Relaxed point defects in CaTb2S4 (I-42d)

Each is one defect in a periodic cell, named by the atoms that it adds and removes. Nearby atoms may have rearranged, and its site needn't be the most stable one. Unless it was free, the lattice is the bulk crystal's, which may come from another functional.

One interstitial H atom (Ca8HS32Tb16, charge +1), loosely relaxed in r2SCAN:
57
Lattice="-8.3855 8.3855 0 8.3855 8.3855 0 0 8.3855 -8.4049" pbc="T T T"
Ca 0 16.769 -8.385
S -5.693 16.167 -7.907
S 2.718 16.187 -7.912
S -2.693 17.379 -7.907
S 5.751 17.389 -7.869
Tb -3.121 14.673 -7.361
Tb 5.267 14.686 -7.363
Tb -5.193 18.885 -7.414
Tb 3.122 18.876 -7.366
S -2.678 11.974 -6.793
S -5.689 13.179 -6.806
S 2.704 13.193 -6.82
S -2.693 20.369 -6.808
H -0.373 9.996 -6.609
Ca 0.011 12.683 -6.319
Ca -0.007 20.987 -6.301
S -0.585 6.957 -5.797
S 0.775 9.965 -5.837
S -0.604 15.309 -5.796
S 0.588 18.285 -5.809
Tb -6.255 15.614 -5.262
Tb 2.103 15.716 -5.262
Tb -2.106 17.861 -5.258
Tb -2.232 9.436 -5.175
S -4.826 9.89 -4.699
S 3.507 9.889 -4.725
S -3.573 15.277 -4.712
S 4.795 15.283 -4.709
Ca -4.188 12.589 -4.196
Ca 4.181 12.582 -4.209
S -1.486 11.946 -3.713
S 6.883 11.979 -3.703
S -6.884 13.181 -3.71
S 1.494 13.174 -3.706
Tb -1.055 6.291 -3.156
Tb -1.077 14.665 -3.166
Tb 1.048 18.875 -3.163
Tb 1.042 10.503 -3.053
S 1.492 7.787 -2.629
S -1.499 8.986 -2.585
S 1.493 16.169 -2.622
S -1.519 17.374 -2.615
Ca -4.202 8.376 -2.078
Ca 4.181 8.385 -2.115
S -3.583 5.69 -1.604
S -4.783 11.094 -1.63
S 3.591 11.079 -1.593
S -3.582 14.086 -1.61
Tb 2.107 5.278 -1.061
Tb -2.098 11.509 -1.05
Tb 2.112 13.652 -1.058
Tb 6.295 11.508 -1.048
S 0.607 2.675 -0.509
S -0.59 5.696 -0.499
S 0.603 11.085 -0.48
S -0.602 14.052 -0.514
Ca 0.013 16.708 -0.158

One interstitial H atom (Ca8HS32Tb16, charge -1), relaxed in r2SCAN:
57
Lattice="-8.3855 8.3855 0 8.3855 8.3855 0 0 8.3855 -8.4049" pbc="T T T"
Ca -0.057 16.783 -8.393
S -5.736 16.158 -7.902
S 2.674 16.175 -7.894
S 5.691 17.387 -7.881
S -2.761 17.36 -7.811
Tb -3.182 14.671 -7.353
Tb 5.301 14.672 -7.366
Tb 3.119 10.468 -7.331
Tb 3.191 18.843 -7.333
S -2.71 12.012 -6.841
S -5.707 13.153 -6.825
S 2.666 13.177 -6.808
S -2.727 20.355 -6.808
Ca 0.011 20.843 -6.36
Ca -0.03 12.556 -6.314
S 7.798 15.025 -6.071
S 0.591 9.85 -5.812
S -0.613 15.256 -5.808
S 0.596 18.218 -5.777
Tb 2 7.277 -5.272
Tb 2.089 15.685 -5.259
Tb -2.13 17.848 -5.226
Tb -2.035 9.322 -5.136
S -4.795 9.866 -4.674
S 3.568 9.899 -4.683
S -3.651 15.272 -4.718
S 4.834 15.274 -4.71
H -0.735 8.097 -4.232
Ca -4.201 12.565 -4.226
Ca 4.196 12.578 -4.195
S -1.514 11.999 -3.728
S 6.893 11.983 -3.709
S -6.877 13.18 -3.711
S 1.502 13.155 -3.718
Tb -1.069 6.399 -3.239
Tb -1.106 14.673 -3.194
Tb -7.331 10.486 -3.15
Tb 1.005 10.468 -3.138
S 1.481 7.794 -2.593
S 1.481 16.165 -2.625
S -1.528 17.365 -2.601
S -1.61 9.167 -2.358
Ca 4.168 8.396 -2.098
Ca -4.234 8.414 -2.047
S -3.63 5.715 -1.61
S -4.833 11.106 -1.564
S 3.586 11.081 -1.583
S -3.628 14.097 -1.604
Tb -2.099 3.165 -1.067
Tb 2.06 5.273 -1.05
Tb -2.125 11.551 -1.053
Tb 2.079 13.614 -1.072
S -0.615 14.037 -0.627
S 0.57 2.687 -0.51
S -0.629 5.716 -0.535
S 0.607 11.079 -0.492
Ca -0.041 16.744 -0.021

One interstitial H atom (Ca8HS32Tb16, atomic moments summing to 0.7 μB), loosely relaxed in r2SCAN:
57
Lattice="-8.3855 8.3855 0 8.3855 8.3855 0 0 8.3855 -8.4049" pbc="T T T"
Ca -0.026 16.777 -8.392
S -5.711 16.169 -7.898
S 2.676 16.165 -7.896
S -2.72 17.37 -7.863
S 5.682 17.383 -7.863
Tb -3.136 14.664 -7.362
Tb 5.247 14.673 -7.365
Tb 3.135 18.857 -7.356
Tb 3.115 10.48 -7.343
S -2.708 11.985 -6.796
S -5.704 13.168 -6.801
S 2.674 13.183 -6.798
S -2.715 20.361 -6.798
Ca -0.014 12.57 -6.306
Ca 0.009 20.857 -6.316
S -0.545 6.719 -5.999
S 0.567 9.858 -5.791
S -0.618 15.26 -5.795
S 0.59 18.226 -5.785
Tb -6.283 15.676 -5.258
Tb -2.132 9.507 -5.166
Tb 2.081 15.686 -5.245
Tb -2.121 17.841 -5.23
H -0.858 7.852 -4.65
S -4.826 9.902 -4.681
S 3.569 9.891 -4.693
S -3.611 15.277 -4.717
S 4.823 15.293 -4.722
Ca -4.215 12.592 -4.186
Ca 4.188 12.586 -4.202
S -1.52 11.992 -3.692
S 6.881 11.984 -3.685
S -6.9 13.181 -3.699
S 1.493 13.171 -3.7
Tb -1.096 6.339 -3.175
Tb -1.087 14.677 -3.157
Tb -7.332 10.48 -3.143
Tb 1.038 10.476 -3.144
S 1.463 7.783 -2.616
S 1.478 16.163 -2.603
S -1.526 17.37 -2.584
S -1.556 9.066 -2.488
Ca -4.223 8.399 -2.071
Ca 4.166 8.396 -2.091
S -3.612 5.703 -1.612
S -4.819 11.092 -1.573
S 3.576 11.085 -1.592
S -3.621 14.094 -1.603
Tb 2.073 5.263 -1.046
Tb -2.118 11.508 -1.036
Tb 6.269 11.513 -1.041
Tb 2.085 13.642 -1.045
S 0.579 2.7 -0.501
S -0.625 5.71 -0.52
S 0.597 11.078 -0.495
S -0.615 14.066 -0.531
Ca 8.361 8.393 -0.003
